Relaxed structures: P63/mmc Re(0001) on P4/nmm LiOH(001)

9 cells of Re(0001) on 5 of LiOH(001), with [1-100] along [110]; the film is strained by +4.0% and +0.1% in the plane and −1.3% along its normal. The learned potential PET-MAD placed the film on the substrate, for up to three pairs of terminations. DFT then relaxed up to 6 Å on each side of the interface, with the rest of the substrate held and the rest of the film rigid, and the same atoms of each slab alone.

The interface (H50Li50O50Re54), relaxed in r2SCAN+rVV10:
204
Lattice="3.5046 3.5046 0 -10.5137 7.0091 0 0 0 46.08" pbc="T T F"
H 0 1.744 6.991
H -7.01 5.248 6.991
H -3.505 5.248 6.991
H -0.001 5.248 6.991
H -7.01 8.753 6.991
O 0.003 1.748 7.947
O -7.006 5.253 7.947
O -3.501 5.253 7.947
O 0.003 5.253 7.947
O -7.006 8.757 7.947
Li -1.751 1.75 8.787
Li -3.503 3.501 8.789
Li 0.002 3.501 8.789
Li -5.255 5.254 8.787
Li -1.751 5.254 8.787
Li -7.007 7.006 8.789
Li -3.503 7.006 8.789
Li -8.76 8.759 8.787
Li -5.255 8.759 8.787
Li -7.007 10.51 8.789
O -5.253 3.502 9.631
O -1.749 3.502 9.631
O 1.756 3.502 9.631
O -8.758 7.006 9.631
O -5.253 7.006 9.631
H -1.763 3.493 10.59
H 1.742 3.493 10.59
H -8.772 6.997 10.59
H -5.268 6.997 10.59
H -1.763 6.998 10.59
H -0.009 1.746 11.067
H -7.018 5.251 11.067
H -3.513 5.251 11.067
H -0.009 5.251 11.067
H -7.018 8.755 11.067
O 0 1.752 12.027
O -7.009 5.257 12.027
O -3.505 5.257 12.027
O 0 5.257 12.027
O -7.009 8.761 12.027
Li 0 0 12.869
Li -1.752 1.752 12.869
Li 1.752 1.752 12.869
Li -3.505 3.505 12.869
Li 0 3.505 12.869
Li -5.257 5.257 12.869
Li -1.752 5.257 12.869
Li -7.009 7.009 12.869
Li -3.505 7.009 12.869
Li -5.257 8.761 12.869
O -5.257 3.505 13.711
O -1.752 3.505 13.711
O 1.752 3.505 13.711
O -8.761 7.009 13.711
O -5.257 7.009 13.711
H -5.257 3.505 14.675
H -1.752 3.505 14.675
H 1.752 3.505 14.675
H -8.761 7.009 14.675
H -5.257 7.009 14.675
H 0 1.752 15.15
H -7.009 5.257 15.15
H -3.505 5.257 15.15
H 0 5.257 15.15
H -7.009 8.761 15.15
O 0 1.752 16.113
O -7.009 5.257 16.113
O -3.505 5.257 16.113
O 0 5.257 16.113
O -7.009 8.761 16.113
Li 0 0 16.956
Li -1.752 1.752 16.956
Li 1.752 1.752 16.956
Li -3.505 3.505 16.956
Li 0 3.505 16.956
Li -5.257 5.257 16.956
Li -1.752 5.257 16.956
Li -7.009 7.009 16.956
Li -3.505 7.009 16.956
Li -5.257 8.761 16.956
O -5.257 3.505 17.798
O -1.752 3.505 17.798
O 1.752 3.505 17.798
O -8.761 7.009 17.798
O -5.257 7.009 17.798
H -5.257 3.505 18.762
H -1.752 3.505 18.762
H 1.752 3.505 18.762
H -8.761 7.009 18.762
H -5.257 7.009 18.762
H 0 1.752 19.236
H -7.009 5.257 19.236
H -3.505 5.257 19.236
H 0 5.257 19.236
H -7.009 8.761 19.236
O 0 1.752 20.2
O -7.009 5.257 20.2
O -3.505 5.257 20.2
O 0 5.257 20.2
O -7.009 8.761 20.2
Li 0 0 21.042
Li -1.752 1.752 21.042
Li 1.752 1.752 21.042
Li -3.505 3.505 21.042
Li 0 3.505 21.042
Li -5.257 5.257 21.042
Li -1.752 5.257 21.042
Li -7.009 7.009 21.042
Li -3.505 7.009 21.042
Li -5.257 8.761 21.042
O -5.257 3.505 21.884
O -1.752 3.505 21.884
O 1.752 3.505 21.884
O -8.761 7.009 21.884
O -5.257 7.009 21.884
H -1.475 3.176 22.748
H 1.78 3.618 22.838
H -5.088 3.658 22.819
H -8.711 6.927 22.84
H -5.379 7.151 22.828
H -3.302 2.249 23.124
H 0.181 1.46 23.259
H -7.019 4.936 23.27
H -4.129 5.616 23.314
H -7.487 8.946 23.253
O -0.069 5.442 23.993
O -0.126 1.744 24.125
Li -1.937 5.059 24.059
O -7.175 5.14 24.196
O -3.81 5.308 24.17
O -7.28 8.794 24.179
Li -0.041 3.608 24.631
Li -7.235 6.979 24.834
Li -5.486 8.72 24.857
Li -1.842 1.881 24.975
Li -3.659 3.595 25.096
Li 1.558 1.764 25.24
Li 3.297 3.515 25.155
Li -5.493 5.221 25.181
Li -3.703 6.969 25.245
O -1.792 3.738 25.447
O 1.515 3.623 25.79
O -8.929 6.943 25.759
O -5.531 7.014 25.761
O -1.881 7.028 26.102
H -1.836 6.063 26.177
H -1.533 3.88 26.381
H 0.898 3.802 26.536
H -8.752 6.488 26.613
H -5.934 7.111 26.653
Re -5.39 3.783 28.373
Re -0.734 2.625 28.515
Re 2.018 3.417 28.461
Re -2.678 4.541 28.516
Re 0.059 5.346 28.52
Re -7.331 5.74 28.532
Re -4.62 6.53 28.496
Re -9.269 7.695 28.487
Re -6.558 8.476 28.536
Re 0.862 2.254 30.536
Re -3.846 3.422 30.546
Re -5.751 5.349 30.538
Re -3.033 6.158 30.521
Re -6.939 10.056 30.548
Re -1.876 1.463 30.559
Re -1.098 4.197 30.57
Re -7.713 7.318 30.571
Re -4.981 8.091 30.574
Re -0.717 2.621 32.836
Re 2.008 3.392 32.838
Re -5.394 3.786 32.838
Re -2.662 4.564 32.834
Re 0.07 5.352 32.834
Re -7.332 5.739 32.834
Re -4.607 6.507 32.832
Re -9.287 7.68 32.835
Re -6.551 8.46 32.836
Re -1.853 1.476 34.96
Re 0.873 2.255 34.96
Re -3.8 3.423 34.96
Re -1.074 4.202 34.96
Re -5.747 5.37 34.96
Re -3.021 6.149 34.96
Re -7.694 7.317 34.96
Re -4.968 8.096 34.96
Re -6.915 10.043 34.96
Re -0.697 2.632 37.202
Re 2.029 3.411 37.202
Re -5.37 3.8 37.202
Re -2.644 4.579 37.202
Re 0.082 5.358 37.202
Re -7.317 5.747 37.202
Re -4.591 6.526 37.202
Re -9.264 7.694 37.202
Re -6.538 8.473 37.202
Re -1.854 1.48 39.272
Re 0.872 2.259 39.272
Re -3.801 3.427 39.272
Re -1.075 4.206 39.272
Re -5.748 5.374 39.272
Re -3.022 6.153 39.272
Re -7.695 7.321 39.272
Re -4.969 8.1 39.272
Re -6.916 10.047 39.272

The strained slab of P63/mmc Re(0001) alone (Re54), relaxed in r2SCAN+rVV10:
54
Lattice="3.5046 3.5046 0 -10.5137 7.0091 0 0 0 24" pbc="T T F"
Re -0.758 2.598 6.618
Re 1.967 3.377 6.618
Re -5.431 3.766 6.618
Re -2.705 4.544 6.618
Re 0.021 5.323 6.617
Re -7.378 5.713 6.617
Re -4.652 6.492 6.618
Re -9.324 7.659 6.618
Re -6.599 8.438 6.617
Re -1.914 1.44 8.67
Re 0.812 2.219 8.67
Re -3.86 3.387 8.67
Re -1.134 4.166 8.67
Re -5.808 5.334 8.67
Re -3.082 6.113 8.67
Re -7.754 7.281 8.67
Re -5.029 8.06 8.67
Re -6.976 10.007 8.67
Re -0.755 2.59 10.957
Re 1.97 3.368 10.957
Re -5.428 3.758 10.957
Re -2.702 4.537 10.957
Re 0.023 5.315 10.957
Re -7.375 5.705 10.957
Re -4.649 6.484 10.957
Re -9.322 7.652 10.957
Re -6.596 8.431 10.957
Re -1.895 1.442 13.083
Re 0.831 2.221 13.083
Re -3.842 3.389 13.083
Re -1.116 4.168 13.083
Re -5.789 5.336 13.083
Re -3.063 6.115 13.083
Re -7.736 7.283 13.083
Re -5.01 8.062 13.083
Re -6.957 10.009 13.083
Re -0.739 2.598 15.325
Re 1.987 3.377 15.325
Re -5.412 3.766 15.325
Re -2.686 4.545 15.325
Re 0.04 5.324 15.325
Re -7.359 5.713 15.325
Re -4.633 6.492 15.325
Re -9.306 7.66 15.325
Re -6.58 8.439 15.325
Re -1.896 1.446 17.394
Re 0.83 2.225 17.394
Re -3.843 3.393 17.394
Re -1.117 4.172 17.394
Re -5.79 5.34 17.394
Re -3.064 6.119 17.394
Re -7.737 7.287 17.394
Re -5.011 8.066 17.394
Re -6.958 10.013 17.394
